Relaxed point defects in Ac2TiO5 (Pnma)

Each is one defect in a periodic cell, named by the atoms that it adds and removes. Nearby atoms may have rearranged, and its site needn't be the most stable one. Unless it was free, the lattice is the bulk crystal's, which may come from another functional.

One O vacancy (Ac32O79Ti16, charge +2), relaxed in r2SCAN:
127
Lattice="7.8618 -8.1702 0 7.8618 8.1702 0 0 0 16.6222" pbc="T T T"
O 6.621 1.022 0.24
O 6.614 5.185 0.249
O 6.584 -3.012 0.282
O 14.448 1.064 0.278
Ac 9.243 -3.059 1.248
Ac 1.391 1.001 1.249
Ac 9.273 1.02 1.256
Ac 9.264 5.08 1.259
Ti 5.794 -2.902 1.916
Ti 5.808 1.151 1.855
Ti 13.664 1.158 1.914
Ti 5.802 5.276 1.867
O 5.742 3.015 2.095
O 3.924 -3.059 2.242
O 11.786 -3.049 2.193
O 13.61 -1.053 2.247
O 3.926 0.993 2.194
O 11.788 0.996 2.239
O 5.764 -5.159 2.276
O 5.743 -1.053 2.262
O 9.431 -5.103 2.641
O 1.546 -1.052 2.676
O 9.405 -1.014 2.685
O 9.422 3.056 2.681
O 7.293 -7.184 3.029
O 7.272 -3.068 3.042
O 7.268 1.019 3.003
O 7.248 5.073 3.016
Ac 3.751 3.077 3.685
Ac 3.668 -0.992 3.826
Ac 11.536 -1.016 3.822
Ac 11.56 3.074 3.833
Ac 7.617 -5.121 4.344
Ac 7.57 -0.988 4.373
Ac 7.602 3.053 4.408
Ac 7.579 7.1 4.37
O 10.923 -3.211 5.229
O 2.943 1.197 5.166
O 3.297 -3.06 5.266
O 11.168 1.035 5.27
O 5.51 -5.104 5.578
O 13.318 -1.053 5.587
O 5.446 -0.965 5.602
O 5.434 3.035 5.576
O 7.904 -7.017 6.141
O 7.953 -3.21 6.108
O 1.76 -1.121 6.146
O 9.631 -0.908 6.126
O 7.834 1.047 6.071
O 9.646 3.07 6.115
O 7.826 5.076 6.059
Ti 9.685 -2.684 6.447
Ti 9.715 1.15 6.411
Ti 9.704 4.997 6.407
Ti 1.791 0.661 6.452
Ac 5.293 -3.078 6.999
Ac 13.168 1.029 7.01
Ac 5.325 5.083 7.009
Ac 5.368 1.038 7.069
O 10.525 -3.041 8.029
O 2.679 1.051 8.008
O 10.526 1.071 8.031
O 10.524 5.087 8.024
O 5.178 -5.102 8.544
O 5.179 -1.044 8.547
O 13.05 -1.031 8.543
O 5.186 3.088 8.548
Ac 10.403 -5.074 9.668
Ac 2.557 -0.995 9.658
Ac 10.419 -0.978 9.669
Ac 10.402 3.1 9.661
Ti 6.01 -5.228 10.182
Ti 6.014 -1.155 10.183
Ti 13.876 -1.149 10.183
Ti 6.013 2.948 10.188
O 6.072 -2.995 10.444
O 6.078 1.101 10.377
O 13.935 1.099 10.42
O 6.07 5.18 10.448
O 7.887 -5.057 10.536
O 7.884 -0.975 10.533
O 7.883 3.117 10.548
O 7.887 7.194 10.529
O 10.24 -3.029 11.01
O 2.373 1.047 11.004
O 10.229 1.054 11.017
O 10.238 5.15 11.012
O 4.568 -0.968 11.341
O 12.422 -0.97 11.336
O 4.558 3.1 11.341
O 12.417 3.106 11.334
Ac 8.076 -7.121 12.144
Ac 8.082 -3.034 12.157
Ac 8.069 1.051 12.153
Ac 8.08 5.138 12.165
Ac 4.167 -3.034 12.769
Ac 12.028 -3.035 12.773
Ac 4.148 1.048 12.782
Ac 12.021 1.053 12.773
O 8.475 -5.064 13.561
O 8.463 -0.971 13.564
O 8.459 3.108 13.568
O 8.465 7.203 13.567
O 6.306 -3.033 13.919
O 6.293 1.071 13.916
O 14.165 1.077 13.917
O 6.302 5.146 13.924
O 9.99 -2.986 14.435
O 3.944 -0.977 14.371
O 11.808 -0.971 14.368
O 9.992 1.095 14.435
O 3.942 3.114 14.377
O 11.802 3.115 14.371
O 9.987 5.18 14.426
O 2.132 1.094 14.455
Ti 9.926 -5.23 14.709
Ti 2.066 -1.147 14.703
Ti 9.93 -1.142 14.7
Ti 9.923 2.938 14.7
Ac 6.468 -5.059 15.294
Ac 6.468 -0.981 15.272
Ac 14.329 -0.967 15.275
Ac 6.46 3.112 15.306
O 9.092 -5.108 16.338
O 1.254 -1.034 16.341
O 9.118 -1.021 16.338
O 9.106 3.057 16.337

One O vacancy (Ac32O79Ti16), loosely relaxed in r2SCAN:
127
Lattice="7.8618 -8.1702 0 7.8618 8.1702 0 0 0 16.6222" pbc="T T T"
O 14.474 1.041 0.248
O 6.587 1.055 0.247
O 6.583 5.152 0.247
O 6.609 -3.005 0.256
Ac 9.262 -3.082 1.286
Ac 1.399 1.008 1.285
Ac 9.269 1.009 1.285
Ac 9.271 5.096 1.286
Ti 5.797 -2.908 1.891
Ti 5.79 1.174 1.885
Ti 13.658 1.176 1.878
Ti 5.785 5.259 1.885
O 5.722 -5.147 2.118
O 3.919 -3.067 2.219
O 11.774 -3.076 2.232
O 5.743 -1.064 2.213
O 13.598 -1.07 2.206
O 3.917 0.999 2.228
O 11.782 0.998 2.221
O 5.727 3.019 2.171
O 9.426 -5.118 2.663
O 1.554 -1.029 2.668
O 9.417 -1.032 2.669
O 9.442 3.056 2.682
O 7.257 -7.151 3.023
O 7.258 -3.099 3.028
O 7.273 1.013 3.004
O 7.271 5.078 2.998
Ac 3.698 3.066 3.844
Ac 11.595 3.075 3.826
Ac 3.685 -1.018 3.858
Ac 11.55 -1.008 3.852
Ac 7.599 -1.017 4.405
Ac 7.622 3.06 4.422
Ac 7.591 7.128 4.4
Ac 7.662 -5.118 4.456
O 3.366 -3.093 5.266
O 11.182 -3.08 5.289
O 3.345 1.034 5.293
O 11.217 1.056 5.263
O 5.523 -5.109 5.604
O 5.49 -1.026 5.611
O 13.338 -1.03 5.609
O 5.493 3.066 5.595
O 1.791 -1.09 5.973
O 9.655 -0.945 6.007
O 7.825 1.035 6.049
O 7.824 5.092 6.049
O 7.847 -7.146 6.08
O 7.869 -3.087 6.08
O 9.649 3.072 6.117
Ti 9.724 -2.81 6.416
Ti 1.859 0.805 6.407
Ti 9.713 1.11 6.367
Ti 9.715 5.073 6.361
Ac 5.335 -3.07 6.992
Ac 5.324 1.027 6.99
Ac 13.203 1.016 6.992
Ac 5.335 5.09 6.998
O 10.517 -3.008 8.038
O 2.639 1.026 8.028
O 10.501 1.033 8.015
O 10.504 5.148 8.012
O 5.167 -5.112 8.567
O 5.188 -1.022 8.571
O 13.05 -1.027 8.571
O 5.185 3.054 8.568
Ac 10.367 -5.069 9.608
Ac 2.532 -0.991 9.639
Ac 10.393 -0.97 9.635
Ac 10.381 3.099 9.586
Ti 5.986 -5.233 10.201
Ti 5.994 -1.143 10.207
Ti 13.855 -1.146 10.207
Ti 5.987 2.938 10.208
O 7.862 -5.056 10.543
O 6.053 -2.986 10.492
O 7.87 -0.966 10.54
O 6.048 1.095 10.507
O 13.913 1.096 10.494
O 7.864 3.114 10.538
O 6.048 5.182 10.5
O 7.867 7.197 10.542
O 10.214 -3.021 10.999
O 2.352 1.06 11
O 10.22 1.075 10.995
O 10.219 5.125 10.992
O 4.52 -0.977 11.339
O 12.382 -0.969 11.34
O 4.514 3.112 11.336
O 12.384 3.112 11.334
Ac 8.079 -7.117 12.161
Ac 8.076 -3.032 12.16
Ac 8.079 1.056 12.161
Ac 8.079 5.137 12.16
Ac 12.01 -3.034 12.75
Ac 4.146 1.052 12.746
Ac 4.154 -3.034 12.752
Ac 12.013 1.058 12.755
O 8.444 -5.056 13.575
O 8.446 -0.97 13.573
O 8.44 3.114 13.579
O 8.443 7.198 13.574
O 6.286 -3.026 13.924
O 6.283 1.07 13.915
O 14.147 1.074 13.923
O 6.285 5.144 13.915
O 9.981 -2.987 14.406
O 3.938 -0.971 14.373
O 11.798 -0.967 14.372
O 2.118 1.096 14.406
O 9.981 1.101 14.402
O 3.935 3.114 14.375
O 11.797 3.116 14.378
O 9.982 5.181 14.396
Ti 9.918 -5.233 14.697
Ti 2.06 -1.147 14.695
Ti 9.922 -1.146 14.698
Ti 9.918 2.941 14.701
Ac 6.453 -5.057 15.322
Ac 6.458 -0.973 15.297
Ac 14.316 -0.979 15.296
Ac 6.449 3.111 15.307
O 9.112 -5.115 16.333
O 1.263 -1.034 16.334
O 9.126 -1.026 16.338
O 9.119 3.057 16.341

One O vacancy (Ac32O79Ti16, charge +1, atomic moments summing to 0.6 μB), relaxed in r2SCAN:
127
Lattice="7.8618 -8.1702 0 7.8618 8.1702 0 0 0 16.6222" pbc="T T T"
O 6.616 -3.058 0.256
O 6.622 1.045 0.25
O 14.473 1.051 0.259
O 6.602 5.119 0.259
Ac 9.248 -3.095 1.349
Ac 9.261 0.987 1.325
Ac 9.245 5.056 1.347
Ac 1.402 0.99 1.35
Ti 5.793 -2.934 1.889
Ti 5.798 1.157 1.886
Ti 13.66 1.159 1.899
Ti 5.789 5.239 1.895
O 5.731 -1.087 2.146
O 5.735 -5.169 2.183
O 3.915 -3.107 2.232
O 11.776 -3.1 2.238
O 13.594 -1.083 2.153
O 3.92 0.981 2.234
O 11.784 0.984 2.234
O 5.73 3 2.161
O 9.424 -5.135 2.707
O 1.567 -1.063 2.707
O 9.427 -1.05 2.699
O 9.423 3.023 2.705
O 7.258 -7.188 3.041
O 7.251 -3.096 3.039
O 7.25 0.984 3.035
O 7.249 5.069 3.042
Ac 3.718 -1.042 3.847
Ac 11.578 -1.035 3.855
Ac 3.716 3.04 3.851
Ac 11.573 3.041 3.857
Ac 7.638 -5.128 4.466
Ac 7.639 -1.036 4.464
Ac 7.641 3.039 4.468
Ac 7.643 7.131 4.468
O 3.333 -3.096 5.271
O 11.197 -3.1 5.266
O 3.326 0.984 5.265
O 11.2 0.987 5.273
O 5.497 -5.135 5.62
O 5.496 -1.043 5.619
O 13.361 -1.045 5.616
O 5.495 3.026 5.62
O 7.852 -7.185 6.079
O 9.668 -5.164 6.139
O 7.851 -3.098 6.07
O 1.802 -1.082 6.139
O 9.668 -1.081 6.118
O 7.853 0.983 6.078
O 9.667 3.001 6.133
O 7.85 5.067 6.074
Ti 9.73 -2.929 6.4
Ti 1.87 1.157 6.407
Ti 9.734 1.153 6.405
Ti 9.728 5.241 6.408
Ac 5.324 -3.091 6.991
Ac 5.326 0.988 7.002
Ac 13.194 0.99 7.003
Ac 5.329 5.075 6.99
O 10.539 -3.033 8.036
O 2.69 1.04 8.04
O 10.543 1.038 8.043
O 10.531 5.127 8.047
O 5.188 -5.11 8.569
O 5.192 -1.057 8.595
O 13.065 -1.062 8.564
O 5.199 3.044 8.581
Ac 10.378 -5.063 9.58
Ac 2.52 -0.991 9.598
Ac 10.364 -0.993 9.595
Ac 10.368 3.083 9.591
Ti 5.985 -5.223 10.198
Ti 5.978 -1.158 10.236
Ti 13.853 -1.158 10.198
Ti 5.984 2.931 10.219
O 7.859 -5.054 10.536
O 6.031 1.082 10.538
O 13.912 1.089 10.476
O 6.048 5.168 10.548
O 7.865 7.177 10.548
O 6.02 -3.007 10.577
O 7.851 -1 10.552
O 7.858 3.106 10.556
O 10.223 -3.034 10.995
O 10.2 1.041 11
O 2.344 1.063 10.982
O 10.221 5.122 10.998
O 12.371 -0.975 11.309
O 4.502 3.105 11.336
O 12.364 3.084 11.323
O 4.497 -0.976 11.359
Ac 8.047 -7.112 12.091
Ac 8.095 -3.049 12.18
Ac 8.062 1.029 12.16
Ac 8.095 5.122 12.15
Ac 4.188 -3.067 12.695
Ac 12.07 -3.013 12.704
Ac 12.025 1.034 12.728
Ac 4.141 1.069 12.722
O 8.441 -5.125 13.623
O 8.407 -0.981 13.604
O 8.459 3.066 13.589
O 8.659 7.274 13.568
O 6.269 -3.034 13.93
O 6.252 1.04 13.912
O 14.163 1.006 13.904
O 6.338 5.174 13.922
O 9.993 -2.963 14.262
O 11.816 -0.992 14.381
O 3.835 -0.891 14.418
O 9.987 1.01 14.42
O 3.95 3.071 14.411
O 11.8 3.052 14.355
O 10 5.019 14.445
Ti 9.945 -4.828 14.718
Ti 9.927 -0.993 14.685
Ti 9.93 2.916 14.713
Ti 2.08 -1.371 14.769
Ac 6.452 -5.101 15.311
Ac 6.459 -0.992 15.328
Ac 14.3 -0.983 15.348
Ac 6.438 3.089 15.314
O 9.181 -5.143 16.344
O 9.151 -1.058 16.329
O 1.259 -1.056 16.368
O 9.155 3.014 16.352
